Relaxed crystal structures

LaPt (Cmcm), relaxed in r2SCAN+rVV10:
{"group": "Cmcm", "cell": {"a": 3.964, "b": 11.105, "c": 4.523}, "sites": [["La", "4c", 0, 0.1354, 0.25], ["Pt", "4c", 0, 0.4084, 0.25]]}

YPt (Pnma), relaxed in r2SCAN+rVV10:
{"group": "Pnma", "cell": {"a": 7.032, "b": 4.479, "c": 5.533}, "sites": [["Y", "4c", 0.1822, 0.25, 0.141], ["Pt", "4c", 0.0432, 0.25, 0.6539]]}

LaPt2B (P6222), relaxed in r2SCAN+rVV10:
{"group": "P6_222", "cell": {"a": 5.54, "c": 7.907}, "sites": [["La", "3c", 0.5, 0, 0], ["Pt", "6i", 0.1527, 0.3054, 0], ["B", "3d", 0.5, 0, 0.5]]}

PtB (P63/mmc), relaxed in r2SCAN+rVV10:
{"group": "P6_3/mmc", "cell": {"a": 3.707, "c": 3.669}, "sites": [["Pt", "2c", "1/3", "2/3", 0.25], ["B", "2a", 0, 0, 0]]}

Pt3B2 (R-3c), no spin, relaxed in r2SCAN+rVV10:
{"group": "R-3c", "cell": {"a": 5.906, "c": 12.087}, "sites": [["B", "12c", 0, 0, 0.3489], ["Pt", "18e", 0.3252, 0, 0.25]]}

BaZrPt2 (Pmmn), relaxed in r2SCAN+rVV10:
{"group": "Pmmn", "origin": 2, "cell": {"a": 3.734, "b": 4.442, "c": 11.609}, "sites": [["Ba", "2b", 0.25, 0.75, 0.1258], ["Pt", "2b", 0.25, 0.75, 0.7727], ["Pt", "2a", 0.25, 0.25, 0.6267], ["Zr", "2a", 0.25, 0.25, 0.4049]]}

SrZrPt2 (Pmmn), no spin, relaxed in r2SCAN+rVV10:
{"group": "Pmmn", "origin": 2, "cell": {"a": 3.68, "b": 4.487, "c": 10.848}, "sites": [["Sr", "2b", 0.25, 0.75, 0.1184], ["Pt", "2b", 0.25, 0.75, 0.7941], ["Pt", "2a", 0.25, 0.25, 0.6346], ["Zr", "2a", 0.25, 0.25, 0.3965]]}

BaLa4Pt4Au (Cmcm), relaxed in r2SCAN+rVV10:
{"group": "Cmcm", "cell": {"a": 4.043, "b": 56.66, "c": 4.587}, "sites": [["La", "4c", 0, 0.0261, 0.25], ["La", "4c", 0, 0.4301, 0.25], ["La", "4c", 0, 0.622, 0.25], ["La", "4c", 0, 0.8344, 0.25], ["Ba", "4c", 0, 0.2241, 0.25], ["Pt", "4c", 0, 0.4827, 0.25], ["Pt", "4c", 0, 0.0786, 0.25], ["Pt", "4c", 0, 0.8866, 0.25], ["Pt", "4c", 0, 0.6741, 0.25], ["Au", "4c", 0, 0.2906, 0.25]]}

SrY4Pt4Au (Cmcm), relaxed in r2SCAN+rVV10:
{"group": "Cmcm", "cell": {"a": 3.818, "b": 54.476, "c": 4.442}, "sites": [["Y", "4c", 0, 0.0265, 0.25], ["Y", "4c", 0, 0.4309, 0.25], ["Y", "4c", 0, 0.622, 0.25], ["Y", "4c", 0, 0.8357, 0.25], ["Sr", "4c", 0, 0.2248, 0.25], ["Pt", "4c", 0, 0.4835, 0.25], ["Pt", "4c", 0, 0.0791, 0.25], ["Pt", "4c", 0, 0.8878, 0.25], ["Pt", "4c", 0, 0.6744, 0.25], ["Au", "4c", 0, 0.2911, 0.25]]}

Hf5Pt4Bi (Pmmn), relaxed in r2SCAN+rVV10:
{"group": "Pmmn", "origin": 2, "cell": {"a": 3.39, "b": 4.27, "c": 27.941}, "sites": [["Hf", "2b", 0.25, 0.75, 0.0985], ["Hf", "2b", 0.25, 0.75, 0.8262], ["Hf", "2a", 0.25, 0.25, 0.7228], ["Hf", "2a", 0.25, 0.25, 0.3559], ["Hf", "2b", 0.25, 0.75, 0.4604], ["Pt", "2b", 0.25, 0.75, 0.191], ["Pt", "2a", 0.25, 0.25, 0.2578], ["Pt", "2a", 0.25, 0.25, 0.6256], ["Pt", "2b", 0.25, 0.75, 0.5578], ["Bi", "2b", 0.25, 0.75, 0.9478]]}

Hf5Pt4Sb (Pmmn), no spin, relaxed in r2SCAN+rVV10:
{"group": "Pmmn", "origin": 2, "cell": {"a": 3.503, "b": 4.21, "c": 26.49}, "sites": [["Hf", "2b", 0.25, 0.75, 0.0754], ["Hf", "2b", 0.25, 0.75, 0.8402], ["Hf", "2a", 0.25, 0.25, 0.7337], ["Hf", "2a", 0.25, 0.25, 0.3491], ["Hf", "2b", 0.25, 0.75, 0.4585], ["Pt", "2b", 0.25, 0.75, 0.1744], ["Pt", "2a", 0.25, 0.25, 0.2462], ["Pt", "2a", 0.25, 0.25, 0.6319], ["Pt", "2b", 0.25, 0.75, 0.5603], ["Sb", "2b", 0.25, 0.75, 0.9566]]}

NaZr2Pt3 (Cmcm), no spin, relaxed in r2SCAN+rVV10:
{"group": "Cmcm", "cell": {"a": 3.494, "b": 31.097, "c": 4.313}, "sites": [["Zr", "4c", 0, 0.0464, 0.25], ["Zr", "4c", 0, 0.3812, 0.25], ["Na", "4c", 0, 0.7168, 0.25], ["Pt", "4c", 0, 0.4699, 0.25], ["Pt", "4c", 0, 0.1322, 0.25], ["Pt", "4c", 0, 0.8148, 0.25]]}
